Relaxed structures from a DFT study of the etch step (*Ge)Ge(OH)3 + H2O(g) + H2O(g) → *GeH + Ge(OH)4(g) + H2O(g) (H2O breaking the last Ge-Ge back bond, with a second H2O as the proton's relay; once the site has reacted with 2 H2O) on Si0.5Ge0.5(100)-(2×1), with one H on each dimer atom

They can include metastable forms and reference structures, such as a clean host or a free molecule. Learned potentials proposed many of the starting structures, and made any amorphous part.

A slab (28 Ge, 32 H, 5 O and 28 Si atoms), relaxed in r2SCAN+rVV10 with the first 32 atoms held:
93
Lattice="11.0667 0 0 0 11.0667 0 0 0 27.5" pbc="T T F"
H 3.598 0.842 6.015
H 9.121 0.841 6.005
H 4.704 1.916 6.021
H 10.257 1.954 6.036
H 0.807 3.582 6.037
H 6.372 3.599 6.017
H 1.93 4.685 6.029
H 7.483 4.721 6.046
H 9.133 6.326 6.044
H 3.584 6.371 6
H 4.724 7.489 6.036
H 10.237 7.505 6.044
H 0.831 9.102 6.049
H 6.342 9.119 6.042
H 1.928 10.234 6.017
H 7.467 10.225 6.018
Ge 2.767 0 6.959
Ge 8.3 0 6.959
Si 0 2.767 6.959
Ge 5.533 2.767 6.959
Ge 2.767 5.533 6.959
Si 8.3 5.533 6.959
Si 0 8.3 6.959
Si 5.533 8.3 6.959
Si 1.383 1.383 8.343
Ge 6.917 1.383 8.343
Si 4.15 4.15 8.343
Ge 9.683 4.15 8.343
Si 1.383 6.917 8.343
Si 6.917 6.917 8.343
Ge 4.15 9.683 8.343
Ge 9.683 9.683 8.343
Si 5.543 0.004 9.719
Si 2.753 2.795 9.693
Si 0.043 5.513 9.702
Ge 5.526 5.529 9.723
Ge 2.752 8.279 9.741
Si 8.261 8.299 9.667
Ge 11.058 0.047 9.756
Ge 8.333 2.737 9.789
Ge 9.662 6.919 10.982
Si 1.399 9.714 11.047
Ge 4.182 1.424 11.071
Si 1.357 4.107 11.112
Si 6.95 4.177 11.061
Ge 6.9 9.657 11.113
Si 9.704 1.387 11.233
Ge 4.149 6.908 11.221
Si 8.258 5.58 12.348
Si 2.757 0.01 12.355
Ge 11.059 8.33 12.357
Ge 5.629 2.849 12.501
Si 0.034 2.754 12.571
Ge 2.708 5.454 12.594
Si 5.535 8.331 12.589
Ge 8.342 10.987 12.597
Si 1.442 1.282 13.839
Ge 9.647 4.275 13.776
Si 6.96 6.893 13.817
Si 4.027 9.726 13.795
Ge 1.263 6.946 13.902
Si 9.789 9.595 13.921
Ge 6.83 1.272 13.962
Ge 4.199 4.111 14.003
H 8.546 3.528 14.54
Si 4.907 0.384 15.082
Si 10.494 6.044 15.122
Ge 8.782 7.788 15.119
Ge 2.241 8.822 15.092
Si 0.521 10.564 15.08
Ge 3.24 2.171 15.161
Si 5.57 5.636 15.235
H 4.684 6.608 15.941
Ge 8.056 1.684 16.023
O 9.777 2.174 16.151
H 6.378 4.91 16.248
H 10.861 5.637 16.513
H 2.679 8.482 16.525
H 0.239 10.901 16.499
H 5.261 11.029 16.473
H 2.828 2.47 16.609
H 8.364 8.141 16.554
O 8.214 0.056 16.808
H 10.16 1.652 16.895
H 7.348 10.725 16.955
O 7.081 2.678 17.116
H 9.731 3.592 17.495
H 7.656 3.187 17.715
H 9.428 0.449 18.341
O 9.348 3.835 18.357
H 9.582 4.755 18.502
O 10.213 0.965 18.587
H 9.876 1.741 19.052

A slab (28 Ge, 32 H, 5 O and 28 Si atoms), relaxed in r2SCAN+rVV10 with the first 32 atoms held:
93
Lattice="11.0667 0 0 0 11.0667 0 0 0 27.5" pbc="T T F"
H 3.598 0.842 6.015
H 9.121 0.841 6.005
H 4.704 1.916 6.021
H 10.257 1.954 6.036
H 0.807 3.582 6.037
H 6.372 3.599 6.016
H 1.93 4.685 6.029
H 7.483 4.721 6.046
H 9.133 6.326 6.044
H 3.584 6.371 6
H 4.724 7.489 6.036
H 10.237 7.505 6.044
H 0.831 9.102 6.049
H 6.342 9.119 6.042
H 1.928 10.234 6.016
H 7.467 10.225 6.018
Ge 2.767 0 6.959
Ge 8.3 0 6.959
Si 0 2.767 6.959
Ge 5.533 2.767 6.959
Ge 2.767 5.533 6.959
Si 8.3 5.533 6.959
Si 0 8.3 6.959
Si 5.533 8.3 6.959
Si 1.383 1.383 8.343
Ge 6.917 1.383 8.343
Si 4.15 4.15 8.343
Ge 9.683 4.15 8.343
Si 1.383 6.917 8.343
Si 6.917 6.917 8.343
Ge 4.15 9.683 8.343
Ge 9.683 9.683 8.343
Si 5.545 0 9.72
Si 2.753 2.795 9.694
Si 0.043 5.514 9.702
Ge 5.525 5.531 9.721
Ge 2.75 8.28 9.74
Si 8.262 8.299 9.667
Ge 11.058 0.046 9.757
Ge 8.332 2.736 9.788
Ge 9.667 6.925 10.981
Si 1.396 9.712 11.049
Ge 4.184 1.422 11.068
Si 1.354 4.105 11.113
Si 6.953 4.183 11.057
Ge 6.903 9.656 11.119
Si 9.701 1.384 11.233
Ge 4.149 6.91 11.219
Si 8.265 5.582 12.342
Si 2.759 0.008 12.351
Ge 11.053 8.336 12.367
Ge 5.633 2.85 12.492
Si 0.025 2.755 12.57
Ge 2.697 5.467 12.588
Si 5.533 8.329 12.595
Ge 8.34 10.989 12.606
Si 1.435 1.28 13.828
Ge 9.639 4.273 13.779
Si 6.976 6.898 13.816
Si 4.027 9.728 13.797
Ge 1.248 6.941 13.911
Si 9.779 9.591 13.94
Ge 6.826 1.282 13.97
Ge 4.182 4.103 13.979
H 8.52 3.533 14.521
Si 4.904 0.391 15.08
Ge 3.231 2.169 15.146
Si 10.488 6.027 15.141
Ge 8.787 7.78 15.144
Ge 2.245 8.815 15.093
Si 0.527 10.558 15.075
Si 5.614 5.574 15.203
Ge 8.129 1.545 16.02
O 9.815 2.139 15.983
H 6.496 4.776 16.11
H 4.813 6.467 16.092
H 10.851 5.611 16.525
H 2.68 8.489 16.532
H 0.271 10.907 16.502
H 5.252 11.066 16.475
H 10.308 1.606 16.621
H 2.827 2.485 16.594
H 8.351 8.124 16.57
O 8.409 10.994 16.649
H 6.92 3.263 17.062
H 7.689 10.548 17.153
O 7.256 2.404 17.347
H 5.895 9.242 17.883
O 6.641 9.716 18.26
H 6.328 1.591 18.605
H 6.256 10.501 18.713
O 5.84 1.034 19.248
H 6.21 1.256 20.106

A slab (28 Ge, 32 H, 5 O and 28 Si atoms), relaxed in r2SCAN+rVV10 with the first 32 atoms held:
93
Lattice="11.0667 0 0 0 11.0667 0 0 0 27.5" pbc="T T F"
H 3.598 0.842 6.015
H 9.121 0.841 6.005
H 4.704 1.916 6.021
H 10.257 1.954 6.036
H 0.807 3.582 6.037
H 6.372 3.599 6.016
H 1.93 4.685 6.029
H 7.483 4.721 6.046
H 9.133 6.326 6.044
H 3.584 6.371 6
H 4.724 7.489 6.036
H 10.237 7.505 6.044
H 0.831 9.102 6.049
H 6.342 9.119 6.042
H 1.928 10.234 6.016
H 7.467 10.225 6.018
Ge 2.767 0 6.959
Ge 8.3 0 6.959
Si 0 2.767 6.959
Ge 5.533 2.767 6.959
Ge 2.767 5.533 6.959
Si 8.3 5.533 6.959
Si 0 8.3 6.959
Si 5.533 8.3 6.959
Si 1.383 1.383 8.343
Ge 6.917 1.383 8.343
Si 4.15 4.15 8.343
Ge 9.683 4.15 8.343
Si 1.383 6.917 8.343
Si 6.917 6.917 8.343
Ge 4.15 9.683 8.343
Ge 9.683 9.683 8.343
Si 5.543 0.003 9.718
Si 2.752 2.795 9.695
Si 0.044 5.512 9.701
Ge 5.525 5.53 9.722
Ge 2.75 8.28 9.741
Si 8.261 8.301 9.664
Ge 11.059 0.045 9.759
Ge 8.334 2.736 9.789
Ge 9.667 6.927 10.974
Ge 4.182 1.422 11.07
Si 1.35 4.101 11.115
Si 6.954 4.181 11.057
Si 1.401 9.714 11.053
Ge 6.9 9.656 11.112
Si 9.705 1.385 11.235
Ge 4.146 6.907 11.22
Si 8.266 5.588 12.335
Si 2.759 0.012 12.362
Ge 11.061 8.327 12.362
Ge 5.637 2.845 12.494
Si 0.025 2.753 12.581
Ge 2.698 5.456 12.59
Si 5.531 8.333 12.588
Ge 8.341 10.984 12.597
Si 1.434 1.278 13.847
Ge 9.636 4.281 13.777
Si 6.971 6.902 13.806
Si 4.029 9.725 13.801
Ge 1.254 6.936 13.913
Si 9.786 9.589 13.924
Ge 6.833 1.275 13.97
Ge 4.186 4.093 13.983
H 8.49 3.57 14.51
Si 4.914 0.384 15.088
Si 10.487 6.03 15.143
Ge 8.785 7.783 15.129
Ge 2.238 8.817 15.091
Si 0.517 10.558 15.084
Ge 3.235 2.164 15.166
Si 5.568 5.623 15.191
O 9.914 2.011 15.801
Ge 8.2 1.629 15.963
H 4.719 6.552 15.992
H 6.411 4.897 16.189
H 10.838 5.614 16.531
H 2.678 8.482 16.526
H 0.249 10.85 16.514
H 5.27 11.037 16.483
H 2.834 2.482 16.612
H 8.347 8.142 16.554
H 10.363 1.939 16.686
O 8.281 0.06 16.811
H 7.1 3.49 16.884
H 7.403 10.806 17.044
O 7.458 2.667 17.242
O 11.038 1.852 18.24
H 11.049 0.916 18.462
H 10.343 2.243 18.818
H 8.313 2.885 18.757
O 8.925 2.968 19.519
H 8.488 2.521 20.247

A slab (27 Ge, 26 H and 28 Si atoms), relaxed in r2SCAN+rVV10 with the first 32 atoms held:
81
Lattice="11.0667 0 0 0 11.0667 0 0 0 27.5" pbc="T T F"
H 3.598 0.842 6.015
H 9.121 0.841 6.006
H 4.704 1.916 6.021
H 10.257 1.954 6.036
H 0.807 3.582 6.037
H 6.372 3.599 6.017
H 1.93 4.685 6.029
H 7.483 4.721 6.046
H 9.133 6.326 6.044
H 3.584 6.371 6
H 4.724 7.488 6.036
H 10.237 7.505 6.044
H 0.831 9.102 6.049
H 6.342 9.119 6.042
H 1.928 10.234 6.017
H 7.467 10.225 6.018
Ge 2.767 0 6.959
Ge 8.3 0 6.959
Si 0 2.767 6.959
Ge 5.533 2.767 6.959
Ge 2.767 5.533 6.959
Si 8.3 5.533 6.959
Si 0 8.3 6.959
Si 5.533 8.3 6.959
Si 1.383 1.383 8.343
Ge 6.917 1.383 8.343
Si 4.15 4.15 8.343
Ge 9.683 4.15 8.343
Si 1.383 6.917 8.343
Si 6.917 6.917 8.343
Ge 4.15 9.683 8.343
Ge 9.683 9.683 8.343
Si 2.744 2.8 9.676
Si 0.037 5.517 9.703
Ge 5.532 5.533 9.724
Ge 2.754 8.278 9.738
Si 8.263 8.289 9.689
Si 5.544 11.061 9.715
Ge 11.057 0.051 9.757
Ge 8.333 2.74 9.787
Ge 4.152 1.412 11.03
Ge 9.645 6.882 11.019
Si 1.393 9.707 11.041
Si 1.374 4.127 11.098
Si 6.939 4.163 11.063
Ge 6.905 9.666 11.134
Si 9.71 1.402 11.233
Ge 4.16 6.919 11.22
Si 2.765 11.062 12.344
Ge 5.583 2.814 12.44
Si 8.25 5.515 12.41
Ge 11.054 8.328 12.351
Si 0.064 2.775 12.546
Ge 2.71 5.483 12.592
Si 5.54 8.329 12.613
Ge 8.329 11.033 12.61
Si 1.456 1.29 13.805
Ge 9.72 4.262 13.835
Si 6.964 6.877 13.847
Si 4.05 9.757 13.818
Ge 6.79 1.326 13.939
Ge 1.287 6.993 13.91
Si 9.78 9.608 13.895
Ge 4.193 4.1 13.961
H 8.868 3.402 14.773
H 7.59 2.134 14.967
Si 4.936 0.414 15.108
Ge 3.241 2.176 15.143
Si 10.543 6.08 15.133
Ge 8.799 7.795 15.116
Ge 2.248 8.873 15.11
Si 0.502 10.598 15.055
Si 5.63 5.525 15.235
H 6.497 4.688 16.113
H 4.806 6.404 16.115
H 0.157 11.01 16.448
H 5.293 0 16.496
H 10.887 5.682 16.528
H 8.386 8.175 16.547
H 2.803 2.502 16.58
H 2.655 8.537 16.552

A slab (27 Ge, 26 H and 28 Si atoms), relaxed in r2SCAN+rVV10 with the first 32 atoms held:
81
Lattice="11.0667 0 0 0 11.0667 0 0 0 27.5" pbc="T T F"
H 3.598 0.842 6.015
H 9.121 0.841 6.005
H 4.704 1.916 6.021
H 10.257 1.954 6.036
H 0.807 3.582 6.037
H 6.372 3.599 6.017
H 1.93 4.685 6.029
H 7.483 4.721 6.046
H 9.133 6.326 6.044
H 3.584 6.371 6
H 4.724 7.489 6.036
H 10.237 7.505 6.044
H 0.831 9.102 6.049
H 6.342 9.119 6.042
H 1.928 10.234 6.017
H 7.467 10.225 6.018
Ge 2.767 0 6.959
Ge 8.3 0 6.959
Si 0 2.767 6.959
Ge 5.533 2.767 6.959
Ge 2.767 5.533 6.959
Si 8.3 5.533 6.959
Si 0 8.3 6.959
Si 5.533 8.3 6.959
Si 1.383 1.383 8.343
Ge 6.917 1.383 8.343
Si 4.15 4.15 8.343
Ge 9.683 4.15 8.343
Si 1.383 6.917 8.343
Si 6.917 6.917 8.343
Ge 4.15 9.683 8.343
Ge 9.683 9.683 8.343
Si 2.744 2.799 9.675
Si 0.038 5.517 9.703
Ge 5.532 5.533 9.724
Ge 2.754 8.278 9.738
Si 8.263 8.288 9.689
Si 5.545 11.061 9.715
Ge 11.058 0.051 9.757
Ge 8.333 2.74 9.787
Ge 4.148 1.409 11.026
Ge 9.644 6.878 11.021
Si 1.393 9.707 11.041
Si 1.376 4.128 11.098
Si 6.936 4.162 11.063
Ge 6.907 9.667 11.136
Si 9.711 1.403 11.233
Ge 4.16 6.92 11.22
Si 2.765 11.06 12.344
Ge 5.576 2.811 12.433
Si 8.246 5.512 12.414
Ge 11.052 8.328 12.35
Si 0.066 2.776 12.546
Ge 2.711 5.484 12.592
Si 5.54 8.329 12.613
Ge 8.33 11.035 12.612
Si 1.456 1.29 13.805
Ge 9.724 4.262 13.836
Si 6.962 6.877 13.848
Si 4.053 9.759 13.819
Ge 6.788 1.33 13.935
Ge 1.29 6.996 13.908
Si 9.779 9.609 13.895
Ge 4.193 4.099 13.957
H 8.896 3.395 14.79
H 7.584 2.164 14.946
Si 4.939 0.417 15.109
Ge 3.241 2.176 15.143
Si 10.546 6.083 15.132
Ge 8.799 7.795 15.116
Ge 2.25 8.874 15.11
Si 0.502 10.598 15.054
Si 5.64 5.51 15.233
H 6.527 4.656 16.075
H 4.833 6.368 16.148
H 0.158 11.009 16.448
H 5.298 0.004 16.497
H 10.888 5.683 16.527
H 8.388 8.175 16.547
H 2.804 2.505 16.579
H 2.655 8.536 16.553

A molecule (1 Ge, 4 H and 4 O atoms), relaxed in r2SCAN+rVV10:
9
pbc="F F F"
Ge 0.002 0.002 0.001
O 1.616 -0.443 -0.52
H 1.792 -0.133 -1.413
O -0.966 0.09 -1.459
H -1.714 0.684 -1.347
O -0.473 -1.195 1.19
H -0.06 -2.046 1.016
O -0.168 1.558 0.791
H -0.03 1.484 1.74

A molecule (1 Ge, 4 H and 4 O atoms), relaxed in r2SCAN+rVV10:
9
pbc="F F F"
Ge 0.141 0.09 -0.023
O 0.582 1.343 1.114
H -0.148 1.949 1.272
O 1.707 -0.524 -0.496
H 1.636 -1.171 -1.203
O -0.784 0.7 -1.384
H -1.645 0.271 -1.42
O -0.919 -1.142 0.663
H -0.571 -1.516 1.477
